Relaxed structures from a DFT study of a vacancy of Mg next to a vacancy of O in MgO (Fm-3m)

They can include metastable forms, forms that only their symmetry keeps from distorting, and reference structures, such as a clean host or a free molecule. Many lattices were held, and may come from another functional. Learned potentials proposed many of the starting structures, and made any amorphous part.

A supercell with the defect (79 Mg and 79 O atoms, charge -1, net moment 1 μB), relaxed in HSE06:
158
Lattice="4.2038 8.4076 -8.4076 8.4076 8.4076 4.2038 8.4076 -8.4076 4.2038" pbc="T T T"
Mg 4.203 6.368 -6.371
O 6.308 6.32 -6.322
Mg 6.246 8.406 -6.226
Mg 10.578 2.034 -4.205
O 8.387 2.114 -4.203
O 2.104 4.204 -4.203
Mg 4.2 4.212 -4.21
O 6.303 4.206 -4.204
Mg 8.416 4.191 -4.206
O 10.498 4.222 -4.207
Mg 12.599 4.232 -4.205
O 4.208 6.294 -4.186
Mg 6.295 6.3 -4.196
O 8.4 6.308 -4.209
Mg 10.501 6.304 -4.207
O 6.321 8.408 -4.173
Mg 8.403 8.408 -4.199
O 10.502 8.408 -4.21
O 8.399 10.507 -4.208
Mg 10.501 10.511 -4.208
O 10.498 12.594 -4.207
Mg 12.599 12.583 -4.206
Mg 10.581 0 -2.172
Mg 12.614 2.037 -2.17
Mg 6.313 0 -2.105
O 8.39 -0.001 -2.091
O 2.105 2.088 -2.084
Mg 4.191 2.099 -2.095
O 6.296 2.1 -2.097
Mg 8.421 2.092 -2.115
O 10.515 2.102 -2.104
O 14.715 2.088 -2.119
O 4.2 4.198 -2.096
Mg 6.306 4.201 -2.1
O 8.407 4.199 -2.103
Mg 10.519 4.191 -2.113
O 12.615 4.223 -2.091
Mg 14.704 4.214 -2.098
O 6.307 6.3 -2.098
Mg 8.406 6.297 -2.104
O 10.508 6.307 -2.109
Mg 12.609 6.307 -2.099
O 14.709 6.311 -2.1
Mg 16.828 6.318 -2.089
O 8.411 8.408 -2.108
Mg 10.51 8.408 -2.109
O 12.611 8.408 -2.107
Mg 14.715 8.408 -2.103
Mg 8.407 10.519 -2.104
O 10.508 10.508 -2.109
Mg 12.608 10.509 -2.099
O 14.709 10.504 -2.099
Mg 16.827 10.496 -2.089
Mg 10.518 12.624 -2.113
O 12.615 12.593 -2.09
Mg 14.704 12.599 -2.097
O 12.633 0.002 -1.967
Mg 6.316 -2.11 -0.001
O 8.41 -2.101 -0.006
Mg 10.522 -2.091 -0.013
Mg 4.272 0.001 0.002
O 6.312 0 0.003
Mg 8.424 0 -0.016
O 10.501 0 0.013
Mg 12.599 0.001 0.027
O 4.187 2.091 0.001
Mg 6.315 2.11 -0.002
O 8.409 2.101 -0.005
Mg 10.521 2.092 -0.013
O 12.616 2.114 0.019
Mg 14.703 2.108 0.008
Mg 2.044 2.184 0
Mg 4.207 4.215 0.004
O 6.302 4.201 0.002
Mg 8.41 4.208 0.004
O 10.511 4.204 0.001
Mg 12.608 4.195 -0.007
O 14.711 4.202 0.001
Mg 16.824 4.216 -0.002
Mg 6.319 6.314 0.013
O 8.414 6.292 -0.016
Mg 10.499 6.299 -0.009
O 12.605 6.309 0.007
Mg 14.711 6.303 0.003
O 16.795 6.293 0.001
Mg 18.987 6.375 -0.001
Mg 8.398 8.407 -0.025
O 10.527 8.408 -0.031
Mg 12.609 8.408 -0.004
O 14.699 8.407 0.005
Mg 16.803 8.408 -0.001
O 18.785 8.407 0.001
Mg 10.499 10.516 -0.009
O 12.605 10.506 0.007
Mg 14.711 10.512 0.003
O 8.431 8.409 1.966
Mg 10.45 8.408 2.024
Mg 6.315 -4.214 2.112
O 8.411 -4.183 2.089
Mg 10.5 -4.193 2.097
Mg 4.194 -2.102 2.097
O 6.299 -2.095 2.095
Mg 8.41 -2.099 2.093
O 10.511 -2.096 2.103
Mg 12.613 -2.104 2.107
O 4.184 0.001 2.091
Mg 6.311 0 2.103
O 8.404 0 2.101
Mg 10.509 0 2.102
O 12.611 0 2.111
Mg 14.712 0 2.111
Mg 4.193 2.1 2.097
O 6.3 2.095 2.096
Mg 8.41 2.099 2.093
O 10.511 2.097 2.103
Mg 12.613 2.105 2.107
O 14.715 2.107 2.106
O 4.2 4.202 2.099
Mg 6.315 4.214 2.111
O 8.411 4.184 2.089
Mg 10.5 4.193 2.096
O 12.607 4.21 2.107
Mg 14.714 4.207 2.104
O 16.815 4.21 2.101
O 6.311 6.306 2.103
O 10.511 6.32 2.119
Mg 12.6 6.308 2.108
O 14.703 6.307 2.108
Mg 16.829 6.316 2.09
O 18.926 6.307 2.099
O 12.591 8.408 2.117
Mg 8.409 6.368 2.167
O 8.429 -6.166 4.202
O 10.526 -4.17 4.203
O 8.405 -2.089 4.201
Mg 10.516 -2.092 4.206
O 12.618 -2.1 4.207
Mg 8.408 0 4.201
O 10.508 0 4.201
Mg 12.626 0 4.217
O 14.708 0 4.192
O 8.405 2.089 4.201
Mg 10.516 2.092 4.206
O 12.618 2.099 4.207
Mg 14.727 2.094 4.217
O 16.821 2.116 4.187
O 10.526 4.169 4.205
Mg 12.614 4.192 4.209
O 14.709 4.207 4.206
Mg 16.818 4.199 4.209
O 8.429 6.167 4.203
Mg 10.453 6.224 4.203
O 12.591 6.317 4.206
O 12.594 0 6.295
O 14.718 2.101 6.308
O 12.608 4.204 6.303
Mg 14.783 0.001 6.372
Mg 16.816 2.037 6.373
